Relaxed structures from a DFT study of the etch step (*Ge)2(*SiCl)GeCl + HCl(g) → (*Ge)(*SiCl)GeCl2 + *GeH (HCl breaking the Ge-Ge back bond) on Si0.5Ge0.5(100)-(2×1), with one Cl on each dimer atom

They can include metastable forms, forms that only their symmetry keeps from distorting, and reference structures, such as a clean host or a free molecule. Many lattices were held, and may come from another functional. Learned potentials proposed many of the starting structures, and made any amorphous part.

A slab (9 Cl, 28 Ge, 17 H and 28 Si atoms), relaxed in r2SCAN+rVV10 with the first 32 atoms held:
82
Lattice="11.0667 0 0 0 11.0667 0 0 0 27.5" pbc="T T F"
H 3.596 0.844 6.008
H 9.13 0.837 6.005
H 4.705 1.918 6.013
H 10.255 1.961 6.027
H 0.814 3.578 6.035
H 6.37 3.603 6.013
H 1.926 4.693 6.019
H 7.489 4.716 6.039
H 9.122 6.337 6.039
H 3.593 6.367 6
H 4.722 7.495 6.027
H 10.248 7.492 6.04
H 0.82 9.111 6.042
H 6.348 9.117 6.04
H 1.931 10.231 6.012
H 7.464 10.232 6.009
Ge 2.767 0 6.954
Ge 8.3 0 6.954
Si 0 2.767 6.954
Ge 5.533 2.767 6.954
Ge 2.767 5.533 6.954
Si 8.3 5.533 6.954
Si 0 8.3 6.954
Si 5.533 8.3 6.954
Si 1.383 1.383 8.337
Ge 6.917 1.383 8.337
Si 4.15 4.15 8.337
Ge 9.683 4.15 8.337
Si 1.383 6.917 8.337
Si 6.917 6.917 8.337
Ge 4.15 9.683 8.337
Ge 9.683 9.683 8.337
Si 2.715 2.805 9.667
Si 0.05 5.504 9.702
Ge 5.542 5.529 9.72
Ge 2.749 8.288 9.739
Si 8.261 8.294 9.679
Si 5.541 11.051 9.714
Ge 0.002 0.053 9.763
Ge 8.34 2.743 9.787
Ge 4.093 1.379 10.993
Ge 9.657 6.883 10.991
Si 1.344 4.097 11.134
Si 6.952 4.167 11.071
Si 1.401 9.717 11.071
Ge 6.917 9.671 11.147
Si 9.736 1.421 11.237
Ge 4.155 6.915 11.199
Si 2.743 0.008 12.416
Ge 5.536 2.77 12.353
Si 8.295 5.523 12.409
Ge 11.048 8.324 12.354
Ge 8.358 0.006 12.606
Ge 2.71 5.474 12.568
Si 5.542 8.305 12.593
Si 0.032 2.764 12.651
Si 6.955 6.859 13.817
Si 4.125 9.756 13.805
Si 1.416 1.277 13.95
Ge 6.849 1.423 13.907
Ge 4.209 4.1 13.911
Ge 1.284 6.945 13.892
Si 9.784 9.639 13.893
Ge 9.649 4.238 13.977
Si 5.071 0.393 15.096
Ge 3.36 2.144 15.1
Si 5.996 5.138 15.097
Ge 8.77 7.818 15.066
Ge 2.313 8.818 15.05
Si 0.517 10.493 15.136
Ge 7.673 3.35 15.157
Si 10.531 6.121 15.191
Cl 10.947 2.729 16.644
H 1.148 2.759 16.984
Cl 5.501 5.691 17
Cl 5.533 10.918 17.008
Cl 2.896 8.321 17.079
Cl 8.146 8.341 17.075
Cl 0.06 10.58 17.13
Cl 3.143 2.646 17.244
Cl 11.017 5.985 17.171
Cl 7.806 2.847 17.26

A slab (9 Cl, 28 Ge, 17 H and 28 Si atoms), relaxed in r2SCAN+rVV10 with the first 32 atoms held:
82
Lattice="11.0667 0 0 0 11.0667 0 0 0 27.5" pbc="T T F"
H 3.596 0.844 6.008
H 9.13 0.837 6.005
H 4.705 1.918 6.013
H 10.255 1.961 6.027
H 0.814 3.578 6.035
H 6.37 3.603 6.013
H 1.926 4.693 6.019
H 7.489 4.716 6.039
H 9.122 6.337 6.039
H 3.593 6.367 6
H 4.722 7.495 6.027
H 10.248 7.492 6.04
H 0.82 9.111 6.042
H 6.348 9.117 6.04
H 1.931 10.231 6.012
H 7.464 10.232 6.009
Ge 2.767 0 6.954
Ge 8.3 0 6.954
Si 0 2.767 6.954
Ge 5.533 2.767 6.954
Ge 2.767 5.533 6.954
Si 8.3 5.533 6.954
Si 0 8.3 6.954
Si 5.533 8.3 6.954
Si 1.383 1.383 8.337
Ge 6.917 1.383 8.337
Si 4.15 4.15 8.337
Ge 9.683 4.15 8.337
Si 1.383 6.917 8.337
Si 6.917 6.917 8.337
Ge 4.15 9.683 8.337
Ge 9.683 9.683 8.337
Si 2.723 2.806 9.666
Si 0.05 5.513 9.699
Ge 5.537 5.532 9.722
Ge 2.754 8.281 9.741
Si 8.257 8.299 9.682
Si 5.546 11.047 9.713
Ge 0.003 0.043 9.761
Ge 8.332 2.743 9.785
Ge 4.111 1.384 10.99
Ge 9.66 6.898 10.991
Si 1.366 4.123 11.121
Si 6.94 4.166 11.07
Si 1.402 9.703 11.069
Si 9.716 1.399 11.222
Ge 4.161 6.92 11.218
Ge 6.904 9.662 11.161
Ge 5.539 2.772 12.375
Si 8.28 5.541 12.383
Ge 11.052 8.322 12.375
Si 2.769 11.054 12.385
Si 0.035 2.765 12.567
Ge 2.725 5.486 12.598
Si 5.538 8.303 12.641
Ge 8.338 11.058 12.62
Si 1.427 1.291 13.831
Ge 6.837 1.414 13.934
Ge 4.219 4.098 13.944
Ge 9.653 4.224 13.864
Si 6.969 6.842 13.858
Ge 1.292 6.958 13.93
Si 9.769 9.625 13.91
Si 4.105 9.765 13.855
Si 5.02 0.438 15.134
Ge 3.27 2.173 15.111
Ge 7.763 3.323 15.142
Si 6.041 5.092 15.137
Ge 8.813 7.773 15.106
Ge 2.248 8.875 15.103
Si 0.478 10.604 15.088
Si 10.548 6.023 15.162
Cl 11.054 0.059 17.006
Cl 11.013 5.509 17.083
Cl 5.562 5.622 17.052
Cl 8.259 8.313 17.13
Cl 5.502 10.997 17.052
Cl 2.747 2.684 17.165
Cl 8.305 2.846 17.176
Cl 2.746 8.396 17.157
H 0.558 2.561 18.511
Cl 11.052 2.662 19.654

A slab (9 Cl, 28 Ge, 17 H and 28 Si atoms), relaxed in r2SCAN+rVV10 with the first 32 atoms held:
82
Lattice="11.0667 0 0 0 11.0667 0 0 0 27.5" pbc="T T F"
H 3.596 0.844 6.008
H 9.13 0.837 6.005
H 4.705 1.918 6.013
H 10.255 1.961 6.027
H 0.814 3.578 6.035
H 6.37 3.603 6.013
H 1.926 4.693 6.019
H 7.489 4.716 6.039
H 9.122 6.337 6.039
H 3.593 6.367 6
H 4.722 7.495 6.027
H 10.248 7.492 6.04
H 0.82 9.111 6.042
H 6.348 9.117 6.04
H 1.931 10.231 6.012
H 7.464 10.232 6.009
Ge 2.767 0 6.954
Ge 8.3 0 6.954
Si 0 2.767 6.954
Ge 5.533 2.767 6.954
Ge 2.767 5.533 6.954
Si 8.3 5.533 6.954
Si 0 8.3 6.954
Si 5.533 8.3 6.954
Si 1.383 1.383 8.337
Ge 6.917 1.383 8.337
Si 4.15 4.15 8.337
Ge 9.683 4.15 8.337
Si 1.383 6.917 8.337
Si 6.917 6.917 8.337
Ge 4.15 9.683 8.337
Ge 9.683 9.683 8.337
Si 2.73 2.8 9.664
Si 0.046 5.52 9.7
Ge 5.542 5.527 9.72
Ge 2.748 8.287 9.74
Si 8.256 8.306 9.683
Si 5.555 11.046 9.714
Ge 11.063 0.043 9.763
Ge 8.334 2.734 9.784
Ge 4.124 1.38 10.991
Ge 9.661 6.915 10.996
Si 1.358 4.114 11.103
Si 6.94 4.15 11.068
Si 1.387 9.703 11.075
Si 9.698 1.382 11.234
Ge 4.177 6.937 11.199
Ge 6.929 9.684 11.174
Ge 5.565 2.743 12.394
Si 8.277 5.541 12.364
Ge 11.021 8.354 12.41
Si 2.77 11.055 12.372
Si 0.026 2.747 12.549
Ge 2.731 5.491 12.539
Si 5.556 8.325 12.626
Ge 8.346 11.058 12.7
Si 1.424 1.289 13.809
Ge 9.657 4.221 13.835
Si 6.979 6.859 13.836
Si 4.119 9.779 13.838
Ge 4.214 4.115 13.881
Ge 1.307 6.945 13.871
Ge 6.823 1.4 14.04
Si 9.781 9.64 14.036
Ge 3.229 2.243 15.073
Ge 7.73 3.41 15.115
Si 5.989 5.142 15.095
Si 10.598 5.991 15.119
Ge 8.842 7.698 15.124
Ge 2.292 8.822 15.057
Si 0.581 10.586 15.127
Si 4.918 0.473 15.175
Cl 8.294 10.976 16.716
H 8.397 1.187 16.989
Cl 0.041 5.483 17.028
Cl 5.448 5.627 17.003
Cl 0.492 0.051 17.101
Cl 2.7 2.854 17.085
Cl 2.785 8.236 17.087
Cl 8.268 3.212 17.244
Cl 8.273 7.839 17.214
Cl 5.03 11.045 17.154

A slab (9 Cl, 28 Ge, 17 H and 28 Si atoms), relaxed in r2SCAN+rVV10 with the first 32 atoms held:
82
Lattice="11.0667 0 0 0 11.0667 0 0 0 27.5" pbc="T T F"
H 3.596 0.844 6.008
H 9.13 0.837 6.005
H 4.705 1.918 6.013
H 10.255 1.961 6.027
H 0.814 3.578 6.035
H 6.37 3.603 6.013
H 1.926 4.693 6.019
H 7.489 4.716 6.039
H 9.122 6.337 6.039
H 3.593 6.367 6
H 4.722 7.495 6.027
H 10.248 7.492 6.04
H 0.82 9.111 6.042
H 6.348 9.117 6.04
H 1.931 10.231 6.012
H 7.464 10.232 6.009
Ge 2.767 0 6.954
Ge 8.3 0 6.954
Si 0 2.767 6.954
Ge 5.533 2.767 6.954
Ge 2.767 5.533 6.954
Si 8.3 5.533 6.954
Si 0 8.3 6.954
Si 5.533 8.3 6.954
Si 1.383 1.383 8.337
Ge 6.917 1.383 8.337
Si 4.15 4.15 8.337
Ge 9.683 4.15 8.337
Si 1.383 6.917 8.337
Si 6.917 6.917 8.337
Ge 4.15 9.683 8.337
Ge 9.683 9.683 8.337
Si 2.715 2.805 9.668
Si 0.051 5.504 9.702
Ge 5.54 5.53 9.72
Ge 2.747 8.289 9.74
Si 8.262 8.293 9.679
Si 5.54 11.051 9.713
Ge 0.004 0.051 9.763
Ge 8.341 2.743 9.785
Ge 4.093 1.378 10.994
Ge 9.661 6.885 10.992
Si 1.345 4.099 11.136
Si 6.951 4.165 11.067
Si 1.402 9.718 11.074
Ge 6.913 9.667 11.144
Si 9.738 1.422 11.234
Ge 4.147 6.911 11.2
Si 2.744 0.009 12.419
Ge 5.534 2.774 12.352
Si 8.295 5.523 12.401
Ge 11.055 8.319 12.359
Ge 8.358 0.003 12.594
Si 0.04 2.759 12.649
Ge 2.707 5.471 12.58
Si 5.533 8.301 12.59
Si 6.945 6.851 13.807
Si 4.12 9.751 13.808
Ge 6.84 1.407 13.895
Ge 4.199 4.082 13.92
Ge 1.28 6.942 13.911
Si 9.781 9.639 13.883
Si 1.427 1.28 13.956
Ge 9.659 4.241 13.965
Ge 8.751 7.826 15.048
Si 5.063 0.391 15.095
Ge 3.358 2.143 15.147
Ge 7.672 3.35 15.109
Si 5.987 5.133 15.094
Ge 2.301 8.825 15.06
Si 0.505 10.503 15.131
Si 10.508 6.131 15.195
Cl 0.12 2.8 16.62
H 9.917 2.737 16.944
Cl 5.531 5.684 17.006
Cl 5.562 10.916 16.998
Cl 2.888 8.329 17.087
Cl 8.12 8.36 17.053
Cl 0.017 10.623 17.116
Cl 7.909 2.849 17.245
Cl 10.927 6.022 17.191
Cl 3.228 2.64 17.257

A slab (9 Cl, 28 Ge, 17 H and 28 Si atoms), relaxed in r2SCAN+rVV10 with the first 32 atoms held:
82
Lattice="11.0667 0 0 0 11.0667 0 0 0 27.5" pbc="T T F"
H 3.596 0.844 6.008
H 9.13 0.837 6.005
H 4.705 1.918 6.013
H 10.255 1.961 6.027
H 0.814 3.578 6.035
H 6.37 3.603 6.013
H 1.926 4.693 6.019
H 7.489 4.716 6.039
H 9.122 6.337 6.039
H 3.593 6.367 6
H 4.722 7.495 6.027
H 10.248 7.492 6.04
H 0.82 9.111 6.042
H 6.348 9.117 6.04
H 1.931 10.231 6.012
H 7.464 10.232 6.009
Ge 2.767 0 6.954
Ge 8.3 0 6.954
Si 0 2.767 6.954
Ge 5.533 2.767 6.954
Ge 2.767 5.533 6.954
Si 8.3 5.533 6.954
Si 0 8.3 6.954
Si 5.533 8.3 6.954
Si 1.383 1.383 8.337
Ge 6.917 1.383 8.337
Si 4.15 4.15 8.337
Ge 9.683 4.15 8.337
Si 1.383 6.917 8.337
Si 6.917 6.917 8.337
Ge 4.15 9.683 8.337
Ge 9.683 9.683 8.337
Si 2.722 2.807 9.667
Si 0.05 5.514 9.7
Ge 5.535 5.534 9.722
Ge 2.753 8.282 9.741
Si 8.256 8.3 9.682
Si 5.546 11.048 9.713
Ge 0.002 0.044 9.761
Ge 8.33 2.745 9.785
Ge 4.11 1.383 10.991
Ge 9.659 6.898 10.991
Si 1.364 4.122 11.122
Si 6.936 4.165 11.069
Si 1.399 9.702 11.068
Si 9.714 1.4 11.222
Ge 4.158 6.92 11.218
Ge 6.902 9.662 11.162
Ge 5.536 2.771 12.377
Si 8.278 5.541 12.381
Ge 11.05 8.323 12.377
Si 2.767 11.053 12.385
Si 0.032 2.765 12.568
Ge 2.723 5.486 12.599
Si 5.535 8.303 12.641
Ge 8.336 11.058 12.621
Si 1.426 1.292 13.829
Ge 6.831 1.41 13.935
Ge 4.218 4.098 13.945
Ge 9.649 4.225 13.864
Si 6.966 6.842 13.855
Ge 1.289 6.957 13.931
Si 9.767 9.627 13.911
Si 4.101 9.765 13.856
Si 5.015 0.437 15.138
Ge 3.268 2.175 15.112
Ge 7.759 3.32 15.14
Si 6.039 5.094 15.137
Ge 8.809 7.773 15.103
Ge 2.244 8.875 15.105
Si 0.476 10.605 15.088
Si 10.543 6.024 15.162
Cl 11.052 0.064 17.007
Cl 5.557 5.627 17.05
Cl 11.004 5.508 17.083
Cl 8.248 8.316 17.125
Cl 5.493 10.995 17.057
Cl 2.735 2.693 17.159
Cl 8.298 2.837 17.175
Cl 2.743 8.395 17.158
H 0.545 2.562 18.529
Cl 0.042 2.763 19.691

A slab (9 Cl, 28 Ge, 17 H and 28 Si atoms), relaxed in r2SCAN+rVV10 with the first 32 atoms held:
82
Lattice="11.0667 0 0 0 11.0667 0 0 0 27.5" pbc="T T F"
H 3.596 0.844 6.008
H 9.13 0.837 6.005
H 4.705 1.918 6.013
H 10.255 1.961 6.027
H 0.814 3.578 6.035
H 6.37 3.603 6.013
H 1.926 4.693 6.019
H 7.489 4.716 6.039
H 9.122 6.337 6.039
H 3.593 6.367 6
H 4.722 7.495 6.027
H 10.248 7.492 6.04
H 0.82 9.111 6.042
H 6.348 9.117 6.04
H 1.931 10.231 6.012
H 7.464 10.232 6.009
Ge 2.767 0 6.954
Ge 8.3 0 6.954
Si 0 2.767 6.954
Ge 5.533 2.767 6.954
Ge 2.767 5.533 6.954
Si 8.3 5.533 6.954
Si 0 8.3 6.954
Si 5.533 8.3 6.954
Si 1.383 1.383 8.337
Ge 6.917 1.383 8.337
Si 4.15 4.15 8.337
Ge 9.683 4.15 8.337
Si 1.383 6.917 8.337
Si 6.917 6.917 8.337
Ge 4.15 9.683 8.337
Ge 9.683 9.683 8.337
Si 2.702 2.815 9.674
Si 0.044 5.513 9.707
Ge 5.552 5.528 9.727
Ge 2.763 8.279 9.738
Si 8.268 8.267 9.676
Si 5.543 11.046 9.703
Ge -0.001 0.063 9.758
Ge 8.334 2.75 9.789
Ge 4.104 1.389 10.971
Ge 9.654 6.869 11.026
Si 1.408 9.721 11.038
Si 6.958 4.173 11.095
Ge 6.895 9.62 11.111
Si 9.71 1.412 11.237
Si 1.331 4.128 11.155
Ge 4.176 6.913 11.217
Ge 5.537 2.764 12.349
Ge 0.006 8.341 12.332
Si 2.761 0.006 12.366
Si 8.273 5.531 12.477
Ge 8.331 10.989 12.533
Si 11.051 2.788 12.648
Ge 2.74 5.487 12.593
Si 5.544 8.313 12.643
Si 1.442 1.32 13.825
Ge 6.811 1.307 13.801
Si 4.11 9.799 13.831
Ge 4.235 4.075 13.926
Si 6.986 6.897 13.912
Ge 1.348 7.032 13.873
Si 9.789 9.636 13.858
Ge 9.65 4.301 14.055
H 7.792 2.297 14.437
Si 5.03 0.44 15.134
Ge 3.288 2.176 15.13
Ge 2.249 8.947 15.091
Si 0.466 10.649 15.05
Si 5.881 5.248 15.194
Si 10.688 6.133 15.196
Ge 8.868 7.844 15.152
Ge 7.897 4.014 15.895
Cl 4.96 6.033 16.844
Cl 0.528 5.573 16.945
Cl 11.041 0.144 16.955
Cl 8.279 8.733 17.041
Cl 5.391 10.877 17.038
Cl 7.801 2.205 17.081
Cl 2.789 2.636 17.186
Cl 2.615 8.576 17.193
Cl 8.377 5.399 17.515

A slab (9 Cl, 28 Ge, 17 H and 28 Si atoms), relaxed in r2SCAN+rVV10 with the first 32 atoms held:
82
Lattice="11.0667 0 0 0 11.0667 0 0 0 27.5" pbc="T T F"
H 3.596 0.844 6.008
H 9.13 0.837 6.006
H 4.704 1.918 6.013
H 10.255 1.961 6.027
H 0.814 3.578 6.035
H 6.37 3.603 6.013
H 1.926 4.693 6.019
H 7.489 4.716 6.039
H 9.122 6.337 6.039
H 3.593 6.368 6
H 4.722 7.494 6.027
H 10.248 7.492 6.04
H 0.82 9.111 6.042
H 6.348 9.117 6.04
H 1.931 10.231 6.012
H 7.464 10.232 6.009
Ge 2.767 0 6.954
Ge 8.3 0 6.954
Si 0 2.767 6.954
Ge 5.533 2.767 6.954
Ge 2.767 5.533 6.954
Si 8.3 5.533 6.954
Si 0 8.3 6.954
Si 5.533 8.3 6.954
Si 1.383 1.383 8.337
Ge 6.917 1.383 8.337
Si 4.15 4.15 8.337
Ge 9.683 4.15 8.337
Si 1.383 6.917 8.337
Si 6.917 6.917 8.337
Ge 4.15 9.683 8.337
Ge 9.683 9.683 8.337
Si 2.753 2.793 9.659
Si 0.05 5.516 9.687
Ge 5.541 5.52 9.726
Ge 2.756 8.274 9.739
Si 8.246 8.319 9.691
Si 5.543 11.056 9.722
Ge 11.051 0.047 9.758
Ge 8.324 2.742 9.789
Ge 4.133 1.391 11.031
Ge 9.651 6.9 10.971
Si 1.386 9.699 11.041
Si 1.405 4.131 11.069
Si 6.928 4.145 11.094
Si 9.706 1.409 11.235
Ge 4.171 6.911 11.217
Ge 6.897 9.698 11.196
Ge 11.03 8.33 12.349
Si 8.287 5.532 12.364
Si 2.749 11.032 12.358
Si 0.106 2.77 12.485
Ge 5.541 2.784 12.471
Ge 2.719 5.483 12.592
Si 5.538 8.294 12.644
Ge 8.313 0.049 12.703
Ge 9.754 4.232 13.747
Si 1.418 1.276 13.789
Si 6.987 6.825 13.844
Si 4.042 9.717 13.823
Ge 1.257 6.951 13.893
Si 9.745 9.612 13.899
Ge 4.154 4.087 14.005
Ge 6.756 1.417 14.11
H 8.807 3.206 14.386
Ge 8.823 7.745 15.109
Ge 2.18 8.867 15.091
Si 0.436 10.61 15.054
Si 4.915 0.325 15.175
Ge 3.192 2.13 15.17
Si 5.889 5.246 15.199
Si 10.555 5.999 15.158
Ge 7.047 3.182 15.9
Cl 5.186 6.22 16.855
Cl 5.455 10.515 16.944
Cl 10.957 0.03 16.964
Cl 2.283 2.662 17.066
Cl 8.864 3.172 17.073
Cl 0.091 5.65 17.073
Cl 8.327 8.221 17.163
Cl 2.542 8.481 17.192
Cl 5.619 2.739 17.491
